Relaxed point defects in SiPSe (P21)

Each is one defect in a periodic cell, named by the atoms that it adds and removes. Nearby atoms may have rearranged, and its site needn't be the most stable one. Unless it was free, the lattice is the bulk crystal's, which may come from another functional.

One Se vacancy (P16Se15Si16), loosely relaxed in r2SCAN+rVV10:
47
Lattice="0.0716 9.5571 -6.0659 -0.0716 9.5571 6.0659 9.717 0 6.0395" pbc="T T T"
P 0.572 6.473 -1.367
Se 4.659 10.463 -1.408
P 0.576 11.25 -1.384
P 0.548 16.015 -1.361
P 2.143 8.065 -1.221
P 2.139 12.851 -1.218
Si 6.238 9.39 -0.124
Si 1.157 4.866 0.115
Si 1.16 9.65 0.115
Si 1.157 14.427 0.131
Si 3.613 6.994 0.153
Si 3.61 11.782 0.155
P 7.637 5.631 1.216
P 7.759 10.445 1.236
P 9.435 8.935 1.341
Se 4.968 3.016 1.387
Se 5.169 8.084 1.439
Se 5.159 12.873 1.44
Se 2.506 5.776 1.724
Se 2.477 10.594 1.729
Se 2.489 15.389 1.722
Se 7.198 3.425 4.312
Se 7.233 8.165 4.327
Se 7.198 12.936 4.343
Se 7.272 17.757 4.354
Se 4.564 10.402 4.487
P 0.415 11.275 4.634
Se 4.583 5.73 4.658
Se 4.568 15.219 4.656
P 2.044 8.049 4.772
P 1.998 12.832 4.813
Si 8.544 2.485 5.903
Si 6.126 4.619 5.919
Si 8.59 7.259 5.916
Si 6.104 9.422 5.859
Si 8.586 12.026 5.908
Si 6.023 14.03 5.962
Si 8.615 16.836 5.964
Si 1.284 9.776 6.102
Si 3.27 11.453 6.104
Si 3.497 7.044 6.192
P 7.616 5.685 7.267
P 7.604 10.45 7.25
P 9.163 4.084 7.391
P 9.179 8.861 7.396
P 9.172 13.622 7.405
Se 4.914 8.293 7.477

One Se vacancy (P16Se15Si16, charge +2), relaxed in r2SCAN+rVV10:
47
Lattice="0.0716 9.5571 -6.0659 -0.0716 9.5571 6.0659 9.717 0 6.0395" pbc="T T T"
Se 4.633 10.44 -1.425
P 0.595 11.243 -1.364
P 0.589 16.034 -1.374
P 0.566 6.474 -1.343
P 2.137 8.071 -1.163
P 2.155 12.844 -1.224
Si 6.22 9.382 -0.147
Si 1.154 4.884 0.148
Si 1.182 14.429 0.122
Si 3.639 6.98 0.159
Si 1.167 9.658 0.164
Si 3.619 11.773 0.15
P 7.652 5.638 1.167
P 7.723 10.456 1.211
P 9.383 8.954 1.31
Se 4.964 3.016 1.432
Se 5.198 8.062 1.44
Se 5.17 12.868 1.423
Se 2.556 5.745 1.745
Se 2.511 10.587 1.754
Se 2.482 15.375 1.75
Se 7.178 3.41 4.284
Se 7.219 8.144 4.341
Se 7.278 17.776 4.319
Se 7.089 12.795 4.382
Se 4.575 10.406 4.525
P 0.416 11.291 4.649
Se 4.568 15.2 4.648
Se 4.559 5.743 4.659
P 1.995 12.868 4.828
P 2.068 8.069 4.888
Si 8.521 2.494 5.893
Si 6.115 4.621 5.899
Si 8.589 7.258 5.94
Si 6.111 9.382 5.894
Si 8.609 12.034 5.907
Si 8.62 16.855 5.917
Si 5.995 14.028 5.979
Si 1.259 9.805 6.13
Si 3.28 11.515 6.112
Si 3.539 7.022 6.258
P 7.643 10.438 7.199
P 7.591 5.683 7.259
P 9.13 4.09 7.392
P 9.184 8.847 7.442
P 9.188 13.629 7.392
Se 4.953 8.269 7.532

One Se vacancy (P16Se15Si16, charge -2), relaxed in r2SCAN+rVV10:
47
Lattice="0.0716 9.5571 -6.0659 -0.0716 9.5571 6.0659 9.717 0 6.0395" pbc="T T T"
P 0.539 15.987 -1.451
Se 4.626 10.48 -1.425
P 0.567 6.445 -1.345
P 0.552 11.228 -1.29
P 2.141 8.028 -1.187
P 2.113 12.834 -1.2
Si 6.204 9.374 -0.161
Si 1.171 4.776 0.073
Si 3.638 6.912 0.125
Si 1.13 14.453 0.096
Si 1.179 9.621 0.176
Si 3.595 11.789 0.165
P 7.705 5.784 1.132
P 9.446 8.976 1.189
P 7.725 10.425 1.177
Se 5.156 8.062 1.411
Se 5.11 12.915 1.455
Se 2.6 5.606 1.676
Se 2.429 15.468 1.676
Se 2.525 10.578 1.763
Se 7.105 3.461 4.328
Se 7.342 13.006 4.265
Se 7.252 17.791 4.293
Se 7.251 8.264 4.391
P 0.262 11.328 4.46
Se 4.554 5.768 4.645
P 2.033 8.034 4.629
Se 4.619 15.206 4.625
Se 4.417 10.395 4.795
P 2.01 12.639 4.97
Si 8.487 2.484 5.848
Si 1.18 9.78 5.813
Si 6.082 4.664 5.936
Si 8.602 7.275 5.94
Si 6.197 14.104 5.932
Si 8.662 16.884 5.873
Si 6.089 9.468 5.984
Si 8.538 12.062 5.968
Si 3.465 7.123 6.146
Si 2.939 11.176 6.577
P 9.148 4.058 7.342
P 7.621 5.68 7.271
P 9.203 8.843 7.434
P 7.604 10.498 7.351
P 9.153 13.705 7.403
Se 4.996 8.132 7.531
Se 5.501 12.692 7.455

One Se vacancy (P16Se15Si16, charge -1, atomic moments summing to 0.4 μB), relaxed in r2SCAN+rVV10:
47
Lattice="0.0716 9.5571 -6.0659 -0.0716 9.5571 6.0659 9.717 0 6.0395" pbc="T T T"
P 0.571 6.467 -1.35
Se 4.648 10.468 -1.41
P 0.525 15.969 -1.414
P 0.56 11.232 -1.341
P 2.14 8.057 -1.193
P 2.125 12.83 -1.211
Si 6.229 9.382 -0.134
Si 1.174 4.837 0.105
Si 1.138 14.424 0.11
Si 3.628 6.969 0.151
Si 1.164 9.64 0.154
Si 3.603 11.779 0.165
P 7.677 5.701 1.185
P 7.759 10.431 1.206
P 9.453 8.941 1.261
Se 5.163 3.141 1.371
Se 5.166 8.084 1.44
Se 5.141 12.888 1.446
Se 2.535 5.73 1.719
Se 2.456 15.42 1.69
Se 2.496 10.587 1.755
Se 7.163 3.423 4.315
Se 7.248 12.967 4.318
Se 7.268 17.772 4.332
Se 7.243 8.208 4.352
Se 4.577 5.74 4.637
Se 4.513 10.422 4.618
P 0.386 11.295 4.578
Se 4.596 15.243 4.644
P 2.023 8.016 4.68
P 2.039 12.768 4.897
Si 8.537 2.48 5.876
Si 6.107 4.627 5.915
Si 8.593 7.27 5.928
Si 6.09 9.436 5.905
Si 8.56 12.038 5.933
Si 8.641 16.845 5.922
Si 1.256 9.745 5.959
Si 6.095 14.083 5.959
Si 3.469 7.067 6.148
Si 3.153 11.333 6.341
P 7.616 5.677 7.256
P 7.59 10.463 7.293
P 9.159 4.075 7.364
P 9.18 8.857 7.422
P 9.163 13.649 7.41
Se 4.92 8.229 7.489

One Se vacancy (P16Se15Si16, charge +1, atomic moments summing to 0.6 μB), relaxed in r2SCAN+rVV10:
47
Lattice="0.0716 9.5571 -6.0659 -0.0716 9.5571 6.0659 9.717 0 6.0395" pbc="T T T"
P 0.571 6.472 -1.357
Se 4.646 10.45 -1.419
P 0.586 11.241 -1.378
P 0.576 16.028 -1.362
P 2.146 8.063 -1.209
P 2.148 12.843 -1.222
Si 6.224 9.384 -0.134
Si 1.151 4.877 0.136
Si 1.171 9.644 0.133
Si 1.178 14.424 0.127
Si 3.619 6.987 0.157
Si 3.615 11.772 0.153
P 7.646 5.633 1.191
P 7.731 10.452 1.227
P 9.403 8.947 1.329
Se 4.96 3.005 1.424
Se 5.184 8.068 1.439
Se 5.165 12.869 1.429
Se 2.516 5.773 1.738
Se 2.488 10.592 1.741
Se 2.49 15.372 1.746
Se 7.191 3.426 4.295
Se 7.226 8.161 4.341
Se 7.274 17.764 4.341
Se 7.127 12.85 4.372
Se 4.58 10.409 4.513
Se 4.569 5.738 4.657
P 0.417 11.286 4.658
Se 4.569 15.205 4.659
P 1.996 12.855 4.818
P 2.061 8.059 4.869
Si 8.524 2.492 5.902
Si 6.121 4.623 5.908
Si 8.593 7.254 5.928
Si 6.121 9.405 5.894
Si 8.599 12.013 5.913
Si 8.619 16.847 5.942
Si 5.999 14.02 5.985
Si 1.27 9.798 6.133
Si 3.276 11.495 6.108
Si 3.532 7.022 6.243
P 7.603 5.684 7.265
P 7.631 10.441 7.252
P 9.144 4.085 7.396
P 9.193 8.845 7.419
P 9.183 13.622 7.39
Se 4.934 8.286 7.517

One Se vacancy (P16Se15Si16, charge +1, atomic moments summing to 0.6 μB), relaxed in HSE06:
47
Lattice="0.0716 9.5571 -6.0659 -0.0716 9.5571 6.0659 9.717 0 6.0395" pbc="T T T"
Se 4.639 10.44 -1.403
P 0.591 11.25 -1.372
P 0.586 6.48 -1.344
P 0.598 16.051 -1.342
P 2.153 8.062 -1.192
P 2.145 12.844 -1.199
Si 6.222 9.376 -0.147
Si 1.171 9.651 0.127
Si 1.189 14.433 0.136
Si 1.152 4.888 0.15
Si 3.611 6.981 0.175
Si 3.615 11.767 0.154
P 7.649 5.636 1.168
P 7.726 10.456 1.195
P 9.388 8.957 1.311
Se 4.959 2.984 1.401
Se 5.196 8.059 1.419
Se 5.185 12.851 1.401
Se 2.515 5.77 1.746
Se 2.487 10.591 1.729
Se 2.5 15.366 1.753
Se 7.186 3.414 4.289
Se 7.211 8.155 4.34
Se 7.267 17.756 4.338
Se 7.09 12.815 4.382
Se 4.572 10.401 4.513
Se 4.559 5.723 4.674
P 0.428 11.311 4.673
Se 4.542 15.184 4.688
P 1.999 12.868 4.833
P 2.07 8.063 4.954
Si 8.519 2.508 5.894
Si 6.128 4.612 5.893
Si 8.594 7.266 5.911
Si 6.137 9.41 5.886
Si 8.592 12.008 5.904
Si 8.612 16.857 5.932
Si 5.994 14.01 5.984
Si 1.257 9.827 6.146
Si 3.283 11.503 6.097
Si 3.56 7 6.269
P 7.602 5.693 7.232
P 7.628 10.445 7.249
P 9.133 4.095 7.385
P 9.185 8.856 7.396
P 9.177 13.63 7.362
Se 4.955 8.292 7.505

One Se vacancy (P16Se15Si16), relaxed in HSE06:
47
Lattice="0.0716 9.5571 -6.0659 -0.0716 9.5571 6.0659 9.717 0 6.0395" pbc="T T T"
P 0.584 6.483 -1.351
Se 4.649 10.453 -1.396
P 0.588 11.262 -1.368
P 0.566 16.035 -1.334
P 2.148 8.066 -1.195
P 2.14 12.857 -1.186
Si 6.234 9.383 -0.136
Si 1.158 4.875 0.127
Si 1.164 9.658 0.121
Si 1.162 14.441 0.149
Si 3.613 6.987 0.167
Si 3.613 11.775 0.161
P 7.637 5.631 1.197
P 7.758 10.446 1.199
P 9.425 8.947 1.323
Se 4.975 3.001 1.365
Se 5.185 8.072 1.423
Se 5.181 12.852 1.418
Se 2.511 5.769 1.728
Se 2.486 10.586 1.725
Se 2.5 15.39 1.728
Se 7.185 3.414 4.307
Se 7.213 8.157 4.329
Se 7.177 12.92 4.344
Se 7.269 17.75 4.359
Se 4.55 10.397 4.493
P 0.426 11.291 4.641
Se 4.567 5.72 4.671
Se 4.549 15.204 4.679
P 2.059 8.056 4.81
P 2.001 12.838 4.837
Si 6.097 9.421 5.849
Si 8.541 2.496 5.887
Si 6.122 4.61 5.904
Si 8.586 7.269 5.902
Si 8.582 12.035 5.894
Si 6.021 14.023 5.959
Si 8.611 16.842 5.962
Si 1.284 9.793 6.107
Si 3.271 11.45 6.107
Si 3.51 7.041 6.209
P 7.611 5.688 7.233
P 7.601 10.453 7.218
P 9.149 4.092 7.374
P 9.167 8.872 7.376
P 9.162 13.63 7.388
Se 4.939 8.286 7.475

One Se vacancy (P16Se15Si16, charge -1, atomic moments summing to 0.4 μB), relaxed in HSE06:
47
Lattice="0.0716 9.5571 -6.0659 -0.0716 9.5571 6.0659 9.717 0 6.0395" pbc="T T T"
Se 4.638 10.454 -1.397
P 0.544 15.99 -1.396
P 0.585 6.473 -1.335
P 0.565 11.245 -1.327
P 2.143 8.059 -1.173
P 2.124 12.833 -1.182
Si 6.229 9.374 -0.15
Si 1.169 4.844 0.122
Si 1.14 14.435 0.121
Si 3.626 6.967 0.161
Si 1.164 9.647 0.154
Si 3.607 11.771 0.167
P 7.677 5.704 1.161
P 9.439 8.942 1.245
P 7.763 10.43 1.168
Se 5.197 3.131 1.361
Se 5.181 8.076 1.421
Se 5.16 12.871 1.421
Se 2.525 5.744 1.721
Se 2.503 10.579 1.743
Se 2.468 15.416 1.687
Se 7.153 3.408 4.303
Se 7.235 12.969 4.316
Se 7.264 17.763 4.329
Se 7.218 8.198 4.358
Se 4.488 10.419 4.647
P 0.398 11.314 4.59
Se 4.561 5.722 4.651
P 2.036 8.022 4.716
Se 4.589 15.241 4.663
P 2.05 12.765 4.944
Si 8.533 2.492 5.861
Si 6.109 4.615 5.897
Si 8.589 7.274 5.911
Si 6.083 9.437 5.899
Si 8.551 12.048 5.917
Si 8.636 16.849 5.913
Si 1.249 9.756 5.971
Si 6.093 14.079 5.956
Si 3.482 7.06 6.162
Si 3.16 11.327 6.377
P 7.609 5.68 7.226
P 7.593 10.465 7.265
P 9.142 4.082 7.354
P 9.164 8.867 7.395
P 9.15 13.657 7.389
Se 4.941 8.22 7.48

One Se vacancy (P16Se15Si16, charge -2), relaxed in HSE06:
47
Lattice="0.0716 9.5571 -6.0659 -0.0716 9.5571 6.0659 9.717 0 6.0395" pbc="T T T"
Se 4.617 10.464 -1.405
P 0.555 15.999 -1.442
P 0.576 6.455 -1.323
P 0.558 11.239 -1.273
P 2.142 8.029 -1.155
P 2.114 12.832 -1.171
Si 6.207 9.363 -0.171
Si 1.166 4.779 0.088
Si 3.641 6.909 0.139
Si 1.134 14.462 0.102
Si 1.178 9.628 0.183
Si 3.599 11.778 0.174
P 7.709 5.785 1.103
P 7.731 10.422 1.144
P 9.438 8.976 1.166
Se 5.171 8.055 1.398
Se 5.129 12.9 1.435
Se 2.589 5.617 1.677
Se 2.439 15.469 1.668
Se 2.532 10.566 1.76
Se 7.093 3.443 4.313
Se 7.338 13.007 4.26
Se 7.247 17.781 4.291
Se 7.223 8.259 4.401
P 0.268 11.34 4.465
Se 4.616 15.208 4.642
Se 4.543 5.755 4.66
P 2.04 8.036 4.661
Se 4.395 10.398 4.824
P 2.008 12.632 5.007
Si 8.482 2.494 5.835
Si 1.177 9.793 5.819
Si 6.083 4.648 5.918
Si 8.593 7.284 5.929
Si 6.203 14.104 5.918
Si 8.66 16.885 5.858
Si 6.078 9.474 5.979
Si 8.529 12.072 5.953
Si 3.475 7.119 6.155
Si 2.948 11.176 6.613
P 7.613 5.682 7.24
P 9.129 4.065 7.332
P 7.609 10.499 7.327
P 9.186 8.854 7.417
Se 5.55 12.692 7.437
P 9.142 13.713 7.379
Se 5.004 8.133 7.516

One Se vacancy (P16Se15Si16, charge +2), relaxed in HSE06:
47
Lattice="0.0716 9.5571 -6.0659 -0.0716 9.5571 6.0659 9.717 0 6.0395" pbc="T T T"
Se 4.623 10.432 -1.403
P 0.583 6.488 -1.326
P 0.606 11.254 -1.348
P 0.608 16.052 -1.349
P 2.148 8.075 -1.154
P 2.156 12.846 -1.19
Si 6.214 9.375 -0.153
Si 1.189 14.439 0.138
Si 1.155 4.896 0.163
Si 3.63 6.975 0.176
Si 1.172 9.66 0.166
Si 3.622 11.766 0.162
P 7.716 10.457 1.186
P 9.37 8.963 1.287
Se 4.978 2.981 1.404
Se 5.211 8.048 1.423
Se 5.194 12.849 1.401
Se 2.561 5.732 1.749
Se 2.509 10.585 1.75
Se 2.491 15.374 1.757
Se 7.173 3.406 4.28
Se 7.2 8.128 4.343
Se 7.266 17.768 4.323
Se 7.053 12.761 4.398
Se 4.562 10.397 4.52
Se 4.55 5.731 4.675
P 0.424 11.324 4.674
Se 4.543 15.182 4.675
P 1.996 12.892 4.832
P 2.08 8.065 4.942
Si 8.508 2.51 5.89
Si 6.119 4.613 5.888
Si 8.59 7.27 5.928
Si 6.11 9.381 5.878
Si 8.608 12.046 5.897
Si 8.615 16.865 5.907
Si 5.987 14.017 5.978
Si 1.249 9.819 6.128
Si 3.286 11.53 6.085
Si 3.56 7.005 6.278
P 7.594 5.689 7.227
P 7.641 10.443 7.165
P 7.583 15.199 7.202
P 9.121 4.1 7.384
P 9.173 8.86 7.425
P 9.179 13.64 7.38
Se 4.978 8.265 7.522
